Relaxed structures: Immm Ti3B4(001) on P-31m Ta2N(10-10)

5 cells of Ti3B4(001) on 2 of Ta2N(10-10), with [2-10] along [1-213]; the film is strained by +4.9% and +0.4% in the plane and −0.7% along its normal. The learned potential PET-MAD placed the film on the substrate, for up to three pairs of terminations. DFT then relaxed up to 6 Å on each side of the interface, with the rest of the substrate held and the rest of the film rigid, and the same atoms of each slab alone.

The interface (40 B, 18 N, 36 Ta and 30 Ti atoms), relaxed in r2SCAN+rVV10:
124
Lattice="4.9232 5.2791 0 -4.9232 5.2791 0 0 0 40.32" pbc="T T F"
N 2.459 2.641 7.24
N 2.459 7.92 7.24
Ta -3.5 4.347 7.387
Ta 1.423 4.347 7.387
Ta -1.434 6.206 7.394
Ta 3.489 6.206 7.394
N 0 0.001 8.7
N 0 5.28 8.7
Ta 1.209 1.736 8.77
Ta -1.209 3.539 8.767
Ta 1.209 7.015 8.77
Ta -1.209 8.819 8.767
N -2.461 2.642 10.293
N 2.462 2.643 10.293
Ta -3.715 4.417 10.299
Ta 1.208 4.417 10.299
Ta -1.218 6.141 10.299
Ta 3.705 6.141 10.299
Ta 1.22 1.767 11.827
Ta -1.22 3.51 11.825
N -2.461 5.278 11.823
N 2.462 5.278 11.823
Ta 1.22 7.046 11.827
Ta -1.22 8.789 11.825
N 0 2.64 13.348
Ta -3.71 4.399 13.348
Ta 1.213 4.399 13.348
Ta -1.213 6.159 13.348
Ta 3.71 6.159 13.348
N 0 7.919 13.348
Ta 1.205 1.766 14.887
Ta -1.204 3.512 14.885
N -2.461 5.278 14.862
N 2.463 5.278 14.876
Ta 1.227 7.042 14.864
Ta -1.224 8.794 14.864
N -2.42 2.626 16.408
N 2.424 2.651 16.409
Ta -3.689 4.396 16.382
Ta 1.197 4.426 16.386
Ta 3.732 6.13 16.385
Ta -1.23 6.161 16.38
N -4.904 5.276 17.928
N -0.017 5.279 17.93
Ta 1.224 6.992 17.895
Ta -1.221 8.841 17.896
Ta 1.171 1.824 18.007
Ta -1.159 3.452 17.999
Ta -3.515 4.282 19.191
Ta -1.412 6.258 19.194
N 2.439 2.768 19.401
N 2.497 7.789 19.392
Ta 1.221 4.521 19.494
Ta 3.731 6.051 19.494
Ti 3.141 3.607 21.245
Ti 0.046 2.649 21.334
Ti 1.861 6.979 21.258
Ti -3.873 4.883 21.57
Ti -0.956 5.704 21.572
B 1.062 4.71 22.037
B 3.945 5.873 22.037
B 0.042 7.938 22.235
B -1.944 3.704 22.252
B -2.89 6.879 22.251
B 0.504 1.141 23.05
B 2.505 5.292 22.957
B -0.417 4.163 23.05
B -1.43 7.414 23.074
B 1.518 8.453 23.076
Ti -1.458 2.116 23.904
Ti 1.547 3.191 23.902
Ti 0.541 6.331 23.909
Ti -0.453 9.534 23.907
Ti -2.417 5.292 23.973
B 0.517 1.09 24.813
B -0.428 4.215 24.814
B 2.505 5.292 24.764
B -1.427 7.408 24.828
B 1.516 8.457 24.83
B -1.92 3.698 25.727
B 1.039 4.761 25.71
B 3.973 5.824 25.709
B -2.915 6.887 25.726
B 0.044 7.932 25.738
Ti 0.044 2.653 26.441
Ti 2.998 3.709 26.441
Ti -3.894 4.764 26.441
Ti -0.94 5.82 26.441
Ti 2.014 6.876 26.441
Ti -1.926 3.709 28.212
Ti 1.028 4.765 28.212
Ti 3.982 5.821 28.212
Ti -2.91 6.877 28.212
Ti 0.043 7.932 28.212
B 0.044 2.656 28.915
B 2.998 3.711 28.915
B -3.895 4.767 28.915
B -0.941 5.823 28.915
B 2.013 6.879 28.915
B -1.432 2.127 29.822
B 1.522 3.183 29.822
B -2.417 5.294 29.822
B 0.537 6.35 29.822
B -0.448 9.517 29.822
Ti 0.538 1.071 30.718
Ti -0.447 4.238 30.718
Ti 2.507 5.294 30.718
Ti -1.432 7.405 30.718
Ti 1.522 8.461 30.718
B -1.432 2.127 31.578
B 1.522 3.183 31.578
B -2.416 5.294 31.578
B 0.538 6.35 31.578
B -0.447 9.518 31.578
B 0.045 2.655 32.507
B 2.999 3.711 32.507
B -3.894 4.767 32.507
B -0.94 5.823 32.507
B 2.014 6.878 32.507
Ti -1.923 3.711 33.132
Ti 1.031 4.767 33.132
Ti 3.985 5.823 33.132
Ti -2.908 6.879 33.132
Ti 0.046 7.935 33.132

The strained slab of Immm Ti3B4(001) alone (40 B and 30 Ti atoms), relaxed in r2SCAN+rVV10:
70
Lattice="4.9232 5.2791 0 -4.9232 5.2791 0 0 0 25.6" pbc="T T F"
Ti 0.053 2.651 6.975
Ti 3.007 3.707 6.975
Ti -3.886 4.763 6.975
Ti -0.932 5.819 6.975
Ti 2.022 6.875 6.975
B -1.917 3.707 7.634
B 1.037 4.763 7.634
B 3.991 5.819 7.634
B -2.901 6.874 7.634
B 0.053 7.93 7.634
B 0.545 1.067 8.531
B -0.44 4.235 8.531
B 2.514 5.291 8.531
B -1.424 7.402 8.531
B 1.53 8.458 8.531
Ti -1.424 2.123 9.406
Ti 1.53 3.179 9.406
Ti -2.409 5.291 9.406
Ti 0.545 6.346 9.406
Ti -0.44 9.514 9.406
B 0.545 1.067 10.3
B -0.44 4.235 10.3
B 2.514 5.291 10.3
B -1.424 7.402 10.3
B 1.53 8.458 10.3
B -1.917 3.707 11.214
B 1.037 4.763 11.214
B 3.991 5.819 11.214
B -2.901 6.874 11.214
B 0.053 7.93 11.214
Ti 0.053 2.651 11.916
Ti 3.007 3.707 11.916
Ti -3.886 4.763 11.916
Ti -0.932 5.819 11.916
Ti 2.022 6.874 11.916
Ti -1.917 3.707 13.686
Ti 1.037 4.763 13.686
Ti 3.991 5.819 13.686
Ti -2.902 6.875 13.686
Ti 0.052 7.931 13.686
B 0.053 2.654 14.389
B 3.006 3.71 14.389
B -3.886 4.765 14.389
B -0.932 5.821 14.389
B 2.022 6.877 14.389
B -1.424 2.125 15.296
B 1.53 3.181 15.296
B -2.408 5.292 15.296
B 0.546 6.348 15.296
B -0.439 9.516 15.296
Ti 0.546 1.069 16.193
Ti -0.439 4.236 16.193
Ti 2.515 5.292 16.193
Ti -1.423 7.404 16.193
Ti 1.531 8.46 16.193
B -1.423 2.125 17.052
B 1.531 3.181 17.052
B -2.408 5.292 17.052
B 0.546 6.348 17.052
B -0.438 9.516 17.052
B 0.053 2.653 17.982
B 3.007 3.709 17.982
B -3.885 4.765 17.982
B -0.931 5.821 17.982
B 2.023 6.877 17.982
Ti -1.915 3.709 18.607
Ti 1.039 4.765 18.607
Ti 3.993 5.821 18.607
Ti -2.9 6.877 18.607
Ti 0.054 7.933 18.607
